Relaxed structures from a DFT study of B on C's site next to interstitial F in SiC (P63mc)

They can include metastable forms and reference structures, such as a clean host or a free molecule. Learned potentials proposed many of the starting structures, and made any amorphous part.

A periodic cell (BC199FSi200, charge +1, net moment 1 μB), relaxed in DD-r2SCAN (15.1% exact exchange):
401
Lattice="15.3472 0 0 -7.6736 13.2911 0 0 0 20.0951" pbc="T T T"
Si -0.001 0 -0.001
Si 3.068 0.002 -0.001
Si 6.139 0.008 0.004
Si 9.209 0.002 -0.001
Si 12.279 0 -0.001
Si -1.535 2.658 -0.001
Si 4.593 2.671 0
Si 7.685 2.671 0
Si -1.535 7.977 -0.001
Si -3.069 10.636 0
Si -0.001 10.636 0
F 6.138 5.768 0.954
C 6.139 0.007 1.889
C 4.589 2.645 1.89
C 7.688 2.645 1.89
C -1.535 2.657 1.883
C 1.53 2.657 1.884
C 10.747 2.657 1.884
C -3.058 5.318 1.881
C -0.012 5.318 1.881
C 3.038 5.319 1.875
C 9.239 5.319 1.875
C -1.535 7.977 1.883
C 1.536 7.974 1.885
C 4.605 7.966 1.885
C 7.673 7.966 1.885
C 10.742 7.974 1.885
C -6.134 10.632 1.882
C -3.069 10.634 1.885
C -0.001 10.634 1.885
C 3.064 10.632 1.882
C 6.139 10.626 1.883
C -4.608 13.283 1.884
C 1.538 13.283 1.884
C 4.605 13.287 1.884
C 7.673 13.287 1.884
B 6.139 5.239 2.28
Si -0.004 1.769 2.513
Si 3.056 1.756 2.517
Si 6.139 1.779 2.529
Si 9.221 1.756 2.517
Si 12.281 1.769 2.513
Si -1.535 4.429 2.513
Si 1.509 4.432 2.509
Si 10.768 4.432 2.509
Si -3.067 7.089 2.513
Si -0.003 7.089 2.513
Si 3.06 7.083 2.526
Si 9.217 7.083 2.526
Si -4.6 9.746 2.515
Si -1.535 9.748 2.514
Si 1.53 9.746 2.515
Si 4.593 9.76 2.515
Si 7.685 9.76 2.515
Si -6.141 12.403 2.515
Si -3.069 12.405 2.516
Si -0.001 12.405 2.516
Si 3.071 12.403 2.515
Si 6.139 12.404 2.513
Si 4.467 4.378 2.635
Si 7.81 4.378 2.635
Si 6.139 7.283 2.689
C -0.001 1.769 4.403
C 3.066 1.765 4.408
C 6.139 1.777 4.42
C 9.211 1.765 4.408
C 12.279 1.769 4.403
C -1.535 4.428 4.403
C 1.529 4.43 4.404
C 10.748 4.43 4.404
C -3.069 7.087 4.403
C -0.001 7.087 4.403
C 3.069 7.082 4.418
C 9.208 7.082 4.418
C -4.603 9.745 4.404
C -1.535 9.746 4.403
C 1.533 9.745 4.404
C 4.6 9.744 4.407
C 7.677 9.744 4.407
C -6.14 12.402 4.404
C -3.069 12.404 4.405
C -0.001 12.404 4.405
C 3.07 12.402 4.404
C 6.139 12.4 4.402
C 4.566 4.408 4.5
C 7.712 4.408 4.5
C 6.139 7.12 4.511
Si -1.535 2.656 5.025
Si 1.531 2.655 5.027
Si 10.746 2.655 5.027
Si -3.065 5.316 5.028
Si -0.005 5.316 5.028
Si -4.598 7.974 5.031
Si -1.535 7.975 5.026
Si 1.528 7.974 5.031
Si -6.134 10.634 5.029
Si -3.068 10.632 5.027
Si -0.002 10.632 5.027
Si 3.064 10.634 5.029
Si 6.139 10.632 5.03
Si -4.605 13.285 5.029
Si -1.535 13.289 5.031
Si 1.536 13.285 5.029
Si 4.604 13.289 5.026
Si 7.673 13.289 5.026
Si 4.594 2.636 5.066
Si 7.684 2.636 5.066
Si 3.046 5.314 5.069
Si 6.139 5.296 5.07
Si 9.231 5.314 5.069
Si 4.575 7.988 5.072
Si 7.703 7.988 5.072
C 4.602 2.645 6.938
C 7.675 2.645 6.938
C -1.535 2.657 6.908
C 1.534 2.657 6.91
C 10.743 2.657 6.91
C -3.068 5.316 6.911
C -0.002 5.316 6.911
C 3.058 5.319 6.938
C 6.139 5.312 6.939
C 9.219 5.319 6.938
C -4.601 7.975 6.914
C -1.535 7.974 6.909
C 1.531 7.975 6.914
C 4.595 7.977 6.938
C 7.682 7.977 6.938
C -6.138 10.631 6.911
C -3.069 10.632 6.91
C -0.001 10.632 6.91
C 3.068 10.631 6.911
C 6.139 10.63 6.91
C -4.605 13.288 6.912
C -1.535 13.287 6.915
C 1.535 13.288 6.912
C 4.604 13.289 6.908
C 7.673 13.289 6.908
Si 1.534 0.884 7.538
Si 10.743 0.884 7.538
Si 13.812 0.885 7.537
Si -0.002 3.543 7.538
Si 12.279 3.543 7.538
Si -1.535 6.203 7.539
Si -3.067 8.861 7.54
Si -0.003 8.861 7.54
Si -4.603 11.517 7.54
Si -1.535 11.516 7.54
Si 1.533 11.517 7.54
Si 4.603 11.518 7.538
Si 7.675 11.518 7.538
Si 4.604 0.876 7.552
Si 7.674 0.876 7.552
Si 3.065 3.54 7.551
Si 6.139 3.534 7.559
Si 9.212 3.54 7.551
Si 1.526 6.205 7.552
Si 4.598 6.2 7.558
Si 7.679 6.2 7.558
Si 10.751 6.205 7.552
Si 3.06 8.864 7.552
Si 6.139 8.863 7.551
Si 9.218 8.864 7.552
C 1.535 0.884 9.427
C 4.604 0.88 9.437
C 7.673 0.88 9.437
C 10.743 0.884 9.427
C 13.812 0.885 9.426
C -0.001 3.544 9.427
C 3.067 3.542 9.436
C 6.139 3.541 9.441
C 9.21 3.542 9.436
C 12.278 3.544 9.427
C -1.535 6.204 9.426
C 1.53 6.205 9.436
C 4.602 6.202 9.44
C 7.675 6.202 9.44
C 10.747 6.205 9.436
C -3.068 8.861 9.428
C -0.002 8.861 9.428
C 3.065 8.862 9.436
C 6.139 8.861 9.434
C 9.212 8.862 9.436
C -4.603 11.518 9.428
C -1.535 11.517 9.429
C 1.533 11.518 9.428
C 4.603 11.518 9.426
C 7.674 11.518 9.426
Si 0 0 10.046
Si 12.278 0 10.046
Si -1.535 2.657 10.046
Si 1.532 2.655 10.048
Si 10.746 2.655 10.048
Si -3.066 5.316 10.049
Si -0.004 5.316 10.049
Si -1.535 7.975 10.049
Si -6.137 10.635 10.049
Si -3.069 10.632 10.049
Si -0.001 10.632 10.049
Si 3.067 10.635 10.049
Si 6.139 10.636 10.046
Si 4.602 2.654 10.053
Si 7.675 2.654 10.053
Si 3.065 5.315 10.052
Si 6.139 5.315 10.054
Si 9.212 5.315 10.052
Si -4.6 7.976 10.052
Si 1.53 7.976 10.052
Si 4.602 7.976 10.052
Si 7.675 7.976 10.052
Si -4.605 13.288 10.05
Si -1.535 13.286 10.054
Si 1.535 13.288 10.05
C 0 0 11.93
C 3.068 -0.001 11.933
C 9.209 -0.001 11.933
C 12.278 0 11.93
C -1.535 2.658 11.93
C 1.532 2.656 11.928
C 4.603 2.657 11.935
C 7.675 2.657 11.935
C 10.745 2.656 11.928
C -3.067 5.317 11.93
C -0.003 5.317 11.93
C 3.067 5.316 11.933
C 6.139 5.316 11.934
C 9.21 5.316 11.933
C -4.601 7.977 11.932
C -1.535 7.976 11.932
C 1.531 7.977 11.932
C 4.603 7.977 11.932
C 7.674 7.977 11.932
C -6.137 10.636 11.93
C -3.069 10.634 11.933
C -0.001 10.634 11.933
C 3.067 10.636 11.93
C 6.139 10.637 11.926
C -1.535 13.289 11.935
Si -0.002 1.771 12.557
Si 3.065 1.77 12.555
Si 6.139 1.769 12.557
Si 9.212 1.77 12.555
Si 12.279 1.771 12.557
Si -1.535 4.429 12.557
Si 1.528 4.427 12.551
Si 4.603 4.43 12.554
Si 7.674 4.43 12.554
Si 10.749 4.427 12.551
Si -3.068 7.089 12.559
Si -0.002 7.089 12.559
Si 3.065 7.091 12.552
Si 6.139 7.089 12.553
Si 9.212 7.091 12.552
Si -4.603 9.749 12.559
Si -1.535 9.747 12.56
Si 1.533 9.749 12.559
Si 4.603 9.754 12.55
Si 7.674 9.754 12.55
Si -6.14 12.407 12.559
Si -3.07 12.405 12.561
Si 0 12.405 12.561
Si 3.07 12.407 12.559
Si 6.139 12.408 12.557
C -0.002 1.771 14.447
C 3.064 1.771 14.443
C 6.139 1.771 14.446
C 9.213 1.771 14.443
C 12.28 1.771 14.447
C -1.535 4.429 14.447
C 1.524 4.425 14.434
C 4.603 4.431 14.447
C 7.674 4.431 14.447
C 10.753 4.425 14.434
C -3.068 7.089 14.449
C -0.002 7.089 14.449
C 3.065 7.091 14.438
C 6.139 7.091 14.445
C 9.212 7.091 14.438
C -4.604 9.75 14.449
C 1.534 9.75 14.449
C 4.604 9.759 14.435
C 7.674 9.759 14.435
C -6.139 12.408 14.449
C 3.069 12.408 14.449
C 6.139 12.409 14.447
C -1.535 9.748 14.451
C -3.07 12.406 14.451
C 0 12.406 14.451
Si 3.052 5.313 15.036
Si 9.225 5.313 15.036
Si 4.599 7.992 15.036
Si 7.678 7.992 15.036
Si -0.001 0.002 15.068
Si 3.068 0 15.068
Si 6.139 0 15.069
Si 9.209 0 15.068
Si 12.278 0.002 15.068
Si -1.535 2.658 15.068
Si 1.53 2.657 15.063
Si 4.597 2.653 15.05
Si 7.68 2.653 15.05
Si 10.748 2.657 15.063
Si -3.066 5.316 15.064
Si -0.004 5.316 15.064
Si 6.139 5.318 15.053
Si -4.602 7.977 15.064
Si -1.535 7.976 15.069
Si 1.532 7.977 15.064
Si -6.138 10.638 15.065
Si -3.069 10.634 15.07
Si -0.001 10.634 15.07
Si 3.068 10.638 15.065
Si 6.139 10.64 15.061
C 4.592 2.65 16.932
C 7.685 2.65 16.932
C 1.531 2.658 16.949
C 10.746 2.658 16.949
C -3.065 5.316 16.949
C -0.005 5.316 16.949
C 3.039 5.308 16.907
C 9.238 5.308 16.907
C 4.596 8.004 16.909
C 7.681 8.004 16.909
C 6.139 10.637 16.948
C -0.001 0.001 16.954
C 3.068 0.002 16.954
C 6.139 0.003 16.956
C 9.209 0.002 16.954
C 12.278 0.001 16.954
C -1.535 2.658 16.953
C 6.139 5.323 16.977
C -4.602 7.978 16.951
C -1.535 7.977 16.954
C 1.532 7.978 16.951
C -6.137 10.64 16.952
C -3.069 10.636 16.956
C -0.001 10.636 16.956
C 3.067 10.64 16.952
Si 6.139 3.487 17.517
Si 4.529 6.243 17.474
Si 7.748 6.243 17.474
Si 1.532 0.886 17.581
Si 4.6 0.882 17.582
Si 7.677 0.882 17.582
Si 10.745 0.886 17.581
Si 13.812 0.887 17.582
Si -0.003 3.545 17.58
Si 3.062 3.544 17.565
Si 9.215 3.544 17.565
Si 12.28 3.545 17.58
Si -1.535 6.204 17.579
Si 1.521 6.205 17.572
Si 10.756 6.205 17.572
Si -3.068 8.864 17.582
Si -0.002 8.864 17.582
Si 3.062 8.872 17.572
Si 6.139 8.866 17.557
Si 9.215 8.872 17.572
Si -4.603 11.522 17.582
Si -1.535 11.521 17.585
Si 1.533 11.522 17.582
Si 4.604 11.522 17.58
Si 7.674 11.522 17.58
C 4.534 6.235 19.323
C 7.744 6.235 19.323
C 6.139 3.529 19.418
Si 6.139 5.348 19.432
C 1.534 0.887 19.473
C 4.604 0.897 19.476
C 7.673 0.897 19.476
C 10.744 0.887 19.473
C 13.812 0.886 19.473
C -0.002 3.545 19.471
C 3.066 3.547 19.461
C 9.212 3.547 19.461
C 12.279 3.545 19.471
C -1.535 6.205 19.469
C 1.529 6.203 19.466
C 10.748 6.203 19.466
C -3.07 8.863 19.474
C 0 8.863 19.474
C 3.069 8.864 19.47
C 6.139 8.856 19.456
C 9.208 8.864 19.47
C -4.603 11.522 19.472
C -1.535 11.526 19.476
C 1.533 11.522 19.472
C 4.604 11.518 19.472
C 7.673 11.518 19.472
Si 1.529 2.657 20.093
Si 10.748 2.657 20.093
Si -3.065 5.317 20.092
Si -0.005 5.317 20.092
Si 3.062 5.314 20.071
Si 9.215 5.314 20.071
Si -4.603 7.975 20.093
Si 1.533 7.975 20.093
Si 4.604 7.975 20.066
Si 7.673 7.975 20.066
Si -6.137 10.637 20.091
Si 3.067 10.637 20.091
Si 6.139 10.633 20.09

A periodic cell (BC199FSi200), relaxed in DD-r2SCAN (15.1% exact exchange):
401
Lattice="15.3472 0 0 -7.6736 13.2911 0 0 0 20.0951" pbc="T T T"
Si 3.066 0.004 0.004
Si 6.141 0.004 0.004
Si 9.214 0.003 0.004
Si 12.277 0.001 -0.001
Si 15.341 0.003 0.004
Si -1.536 2.659 0
Si 1.531 2.662 0.002
Si 4.604 2.663 -0.001
Si 7.677 2.662 0.002
Si 10.744 2.659 0
Si 0 5.315 0
Si 9.208 5.315 0
Si 12.277 5.313 0.004
Si -1.534 7.972 0.002
Si 10.742 7.972 0.002
Si -3.07 10.633 0.004
Si 0.003 10.633 0.002
Si 3.072 10.634 -0.002
Si 6.136 10.634 -0.002
Si 9.205 10.633 0.002
C 3.068 0.004 1.885
C 6.14 0.004 1.885
C 9.212 0.002 1.885
C 12.277 0.001 1.884
C 15.343 0.002 1.885
C -1.536 2.659 1.884
C 1.532 2.662 1.883
C 4.604 2.664 1.879
C 7.676 2.662 1.883
C 10.743 2.659 1.884
C -3.07 5.314 1.886
C 0 5.316 1.884
C 3.069 5.317 1.882
C 6.139 5.317 1.882
C 9.207 5.316 1.884
C -1.534 7.973 1.885
C 1.537 7.972 1.879
C 4.604 7.974 1.881
C 7.671 7.972 1.879
C 10.741 7.973 1.885
C -3.07 10.633 1.885
C 0.003 10.632 1.884
C 3.072 10.634 1.88
C 6.135 10.634 1.88
C 9.205 10.632 1.884
Si -0.001 1.774 2.512
Si 3.069 1.78 2.503
Si 6.139 1.78 2.503
Si 9.209 1.774 2.511
Si 12.277 1.773 2.512
Si -1.534 4.43 2.512
Si 1.535 4.432 2.511
Si 4.604 4.433 2.509
Si 7.673 4.432 2.511
Si 10.742 4.43 2.512
Si -3.07 7.086 2.507
Si 0.003 7.087 2.506
Si 3.071 7.088 2.509
Si 6.137 7.088 2.508
Si 9.204 7.087 2.506
Si -4.605 9.746 2.505
Si -1.534 9.746 2.505
Si 1.541 9.744 2.501
Si 4.604 9.746 2.509
Si 7.667 9.744 2.501
Si -6.143 12.407 2.504
Si -3.07 12.406 2.504
Si 0.004 12.407 2.504
Si 3.071 12.405 2.511
Si 6.137 12.405 2.511
C -0.001 1.774 4.401
C 3.069 1.784 4.387
C 6.139 1.784 4.387
C 9.208 1.774 4.401
C 12.277 1.772 4.402
C -1.534 4.43 4.402
C 1.535 4.432 4.401
C 4.604 4.434 4.399
C 7.673 4.432 4.401
C 10.742 4.43 4.402
C -3.07 7.086 4.395
C 0.005 7.086 4.394
C 3.071 7.087 4.399
C 6.136 7.087 4.399
C 9.202 7.086 4.394
C -4.606 9.746 4.395
C -1.533 9.746 4.395
C 1.545 9.74 4.385
C 4.604 9.745 4.398
C 7.662 9.74 4.385
C -6.143 12.407 4.389
C -3.07 12.407 4.394
C 0.004 12.407 4.389
C 3.07 12.404 4.401
C 6.137 12.404 4.401
Si -0.002 0.001 5.018
Si 3.065 0.016 4.989
Si 6.143 0.016 4.989
Si 9.21 0.001 5.018
Si 12.277 0 5.023
Si -1.535 2.658 5.023
Si 1.534 2.662 5.019
Si 4.604 2.664 5.015
Si 7.674 2.662 5.019
Si 10.743 2.658 5.023
Si -3.07 5.315 5.021
Si 0.001 5.316 5.021
Si 3.07 5.317 5.022
Si 6.138 5.317 5.022
Si 9.207 5.316 5.021
Si -1.528 7.968 5.001
Si 1.539 7.972 5.015
Si 4.604 7.973 5.02
Si 7.669 7.972 5.015
Si 10.736 7.968 5.001
Si -3.07 10.632 5.004
Si 0.017 10.627 4.988
Si 3.072 10.631 5.017
Si 6.135 10.631 5.017
Si 9.191 10.627 4.988
C -0.001 0.001 6.903
C 3.062 0.028 6.858
C 6.145 0.028 6.858
C 9.209 0.001 6.903
C 12.277 0 6.906
C -1.535 2.658 6.907
C 1.533 2.662 6.904
C 4.604 2.66 6.901
C 7.675 2.662 6.904
C 10.743 2.658 6.907
C -3.07 5.316 6.906
C 0.001 5.315 6.905
C 3.07 5.316 6.906
C 6.138 5.316 6.906
C 9.206 5.315 6.905
C -1.523 7.963 6.88
C 1.538 7.972 6.9
C 4.604 7.972 6.904
C 7.67 7.972 6.9
C 10.73 7.963 6.88
C -3.07 10.637 6.917
C 0.03 10.621 6.855
C 3.074 10.63 6.901
C 6.134 10.63 6.901
C 9.178 10.621 6.855
Si -4.678 11.557 7.425
Si -1.462 11.557 7.425
Si 1.53 0.894 7.53
Si 4.604 0.887 7.516
Si 7.678 0.894 7.53
Si 10.744 0.886 7.536
Si 13.811 0.886 7.536
Si -0.001 3.545 7.535
Si 3.069 3.544 7.535
Si 6.138 3.544 7.535
Si 9.209 3.545 7.535
Si 12.277 3.543 7.537
Si -1.532 6.196 7.534
Si 1.536 6.201 7.535
Si 4.604 6.201 7.536
Si 7.672 6.201 7.535
Si 10.739 6.196 7.534
Si -3.07 8.802 7.468
Si 0.006 8.859 7.518
Si 3.071 8.859 7.533
Si 6.137 8.859 7.533
Si 9.202 8.859 7.518
Si 1.546 11.518 7.526
Si 4.604 11.518 7.533
Si 7.662 11.518 7.526
C -4.679 11.549 9.263
C -1.461 11.549 9.263
C 1.537 0.886 9.424
C 4.604 0.878 9.41
C 7.67 0.886 9.424
C 10.742 0.885 9.426
C 13.813 0.885 9.426
C -0.001 3.544 9.424
C 3.07 3.541 9.425
C 6.138 3.541 9.425
C 9.209 3.544 9.424
C 12.277 3.546 9.427
C -1.535 6.208 9.425
C 1.535 6.2 9.424
C 4.604 6.2 9.425
C 7.672 6.2 9.424
C 10.743 6.208 9.425
C -3.07 8.837 9.361
C 0.002 8.859 9.411
C 3.07 8.859 9.423
C 6.138 8.859 9.423
C 9.205 8.859 9.411
Si -3.07 10.66 9.395
C 1.539 11.516 9.418
C 4.604 11.518 9.422
C 7.669 11.516 9.418
Si 12.277 -0.001 10.047
Si -1.535 2.657 10.048
Si 1.534 2.657 10.048
Si 4.604 2.652 10.048
Si 7.674 2.657 10.048
Si 10.743 2.657 10.048
Si 0 5.315 10.048
Si 3.07 5.313 10.048
Si 6.138 5.313 10.048
Si 9.207 5.315 10.048
Si 1.537 7.972 10.046
Si 4.604 7.972 10.047
Si 7.671 7.972 10.046
Si 0.001 10.629 10.026
Si 3.072 10.632 10.045
Si 6.136 10.632 10.045
Si 9.207 10.629 10.026
Si -7.671 13.288 10.048
Si -4.599 13.283 10.038
Si -1.54 13.283 10.038
Si 1.532 13.288 10.048
Si -3.07 5.32 10.051
Si -1.525 7.982 10.05
Si 10.733 7.982 10.05
F -3.07 11.076 10.961
C 3.075 0 11.942
C 6.132 0 11.942
C 1.532 2.657 11.931
C 4.604 2.653 11.933
C 7.675 2.658 11.931
C 10.743 2.655 11.932
C 13.812 2.655 11.932
C -3.07 5.315 11.934
C 0.006 5.303 11.931
C 3.07 5.313 11.931
C 6.138 5.313 11.931
C 9.202 5.303 11.931
C -1.515 7.947 11.934
C 10.723 7.947 11.934
C 1.537 7.97 11.93
C 4.604 7.972 11.93
C 7.671 7.97 11.93
C 0.018 10.628 11.92
C 3.077 10.631 11.928
C 6.131 10.631 11.928
C 9.19 10.628 11.92
C -7.669 13.286 11.933
C 1.53 13.286 11.933
C 4.604 13.289 11.931
B -3.07 10.63 12.361
Si 0 1.768 12.56
Si 3.061 1.77 12.559
Si 6.146 1.77 12.559
Si 9.208 1.768 12.56
Si 12.277 1.77 12.56
Si -1.535 4.427 12.561
Si 1.536 4.424 12.561
Si 4.604 4.426 12.56
Si 7.672 4.424 12.561
Si 10.742 4.427 12.561
Si -3.07 7.092 12.567
Si 0.007 7.069 12.559
Si 3.07 7.086 12.559
Si 6.137 7.086 12.559
Si 9.201 7.069 12.559
Si 1.545 9.749 12.553
Si 4.604 9.745 12.559
Si 7.663 9.749 12.553
Si -6.128 12.397 12.569
Si -0.011 12.397 12.569
Si 3.068 12.403 12.559
Si 6.14 12.403 12.559
Si -4.687 9.691 12.659
Si -1.452 9.691 12.66
Si -3.07 12.501 12.771
C 12.277 1.772 14.45
C 3.069 7.088 14.449
C 6.139 7.088 14.449
C 1.537 9.749 14.449
C 4.604 9.747 14.45
C 7.671 9.749 14.449
C -0.001 1.771 14.452
C 3.063 1.779 14.457
C 6.145 1.779 14.457
C 9.209 1.771 14.452
C -1.535 4.43 14.451
C 1.533 4.431 14.452
C 4.604 4.431 14.45
C 7.674 4.431 14.452
C 10.743 4.43 14.452
C -3.07 7.094 14.463
C 0 7.084 14.453
C 9.207 7.084 14.453
C -4.634 9.729 14.542
C -1.505 9.729 14.542
C -6.131 12.404 14.467
C -0.008 12.404 14.467
C 3.069 12.405 14.451
C 6.139 12.405 14.451
C -3.07 12.476 14.616
Si 0.001 -0.001 15.075
Si 3.053 0.027 15.132
Si 6.155 0.027 15.132
Si 9.207 -0.001 15.075
Si 12.277 0 15.07
Si -1.536 2.658 15.071
Si 1.531 2.662 15.074
Si 4.604 2.659 15.073
Si 7.677 2.662 15.074
Si 10.743 2.658 15.071
Si -3.07 5.318 15.074
Si 0 5.315 15.073
Si 3.069 5.317 15.07
Si 6.139 5.317 15.07
Si 9.208 5.315 15.073
Si -1.529 7.963 15.106
Si 1.534 7.975 15.07
Si 4.604 7.975 15.069
Si 7.674 7.975 15.07
Si 10.737 7.964 15.106
Si -3.07 10.643 15.11
Si 0.012 10.633 15.105
Si 3.07 10.633 15.071
Si 6.138 10.633 15.071
Si 9.196 10.633 15.105
C 3.053 0.012 17.001
C 6.155 0.012 17.001
C 9.211 0.002 16.962
C 12.277 0.001 16.955
C 15.344 0.002 16.962
C -1.536 2.658 16.956
C 1.531 2.66 16.96
C 4.604 2.659 16.959
C 7.677 2.66 16.96
C 10.744 2.658 16.956
C -3.07 5.314 16.96
C -0.001 5.316 16.958
C 3.069 5.317 16.955
C 6.139 5.317 16.955
C 9.209 5.316 16.958
C -1.535 7.964 16.982
C 1.534 7.976 16.956
C 4.604 7.975 16.954
C 7.674 7.976 16.956
C 10.742 7.964 16.982
C -3.07 10.633 16.991
C 0.009 10.638 16.982
C 3.07 10.634 16.956
C 6.138 10.634 16.956
C 9.199 10.638 16.982
Si 1.523 0.893 17.604
Si 4.604 0.891 17.601
Si 7.685 0.893 17.604
Si 10.745 0.887 17.584
Si 13.81 0.887 17.584
Si -0.002 3.546 17.585
Si 3.068 3.545 17.584
Si 6.14 3.545 17.584
Si 9.21 3.546 17.585
Si 12.277 3.543 17.584
Si -1.535 6.196 17.595
Si 1.534 6.203 17.582
Si 4.604 6.203 17.582
Si 7.674 6.203 17.582
Si 10.743 6.196 17.595
Si -3.07 8.857 17.602
Si 0.001 8.86 17.593
Si 3.069 8.862 17.582
Si 6.138 8.862 17.582
Si 9.207 8.86 17.593
Si -4.609 11.522 17.604
Si -1.53 11.522 17.604
Si 1.54 11.523 17.595
Si 4.604 11.52 17.582
Si 7.667 11.523 17.595
C 1.527 0.891 19.488
C 4.604 0.89 19.486
C 7.681 0.891 19.488
C 10.745 0.888 19.475
C 13.81 0.888 19.475
C -0.002 3.545 19.475
C 3.068 3.545 19.474
C 6.14 3.545 19.474
C 9.21 3.545 19.475
C 12.277 3.544 19.475
C -1.535 6.198 19.483
C 1.534 6.202 19.473
C 4.604 6.203 19.472
C 7.674 6.202 19.473
C 10.743 6.198 19.483
C -3.07 8.859 19.487
C 0.001 8.86 19.481
C 3.07 8.862 19.472
C 6.138 8.862 19.472
C 9.207 8.86 19.481
C -4.607 11.521 19.489
C -1.533 11.521 19.489
C 1.539 11.522 19.482
C 4.604 11.521 19.472
C 7.669 11.522 19.482
Si 3.069 5.317 20.092
Si 6.139 5.317 20.092
Si 1.536 7.973 20.092
Si 4.604 7.975 20.091
Si 7.671 7.973 20.092
